Relaxed crystal structures

Mg3In2N4 (P-3m1), relaxed in r2SCAN:
{"group": "P-3m1", "cell": {"a": 3.447, "c": 11.488}, "sites": [["Mg", "1a", 0, 0, 0], ["Mg", "2d", "1/3", "2/3", 0.4182], ["In", "2d", "2/3", "1/3", 0.206], ["N", "2d", "1/3", "2/3", 0.1137], ["N", "2d", "2/3", "1/3", 0.3878]]}
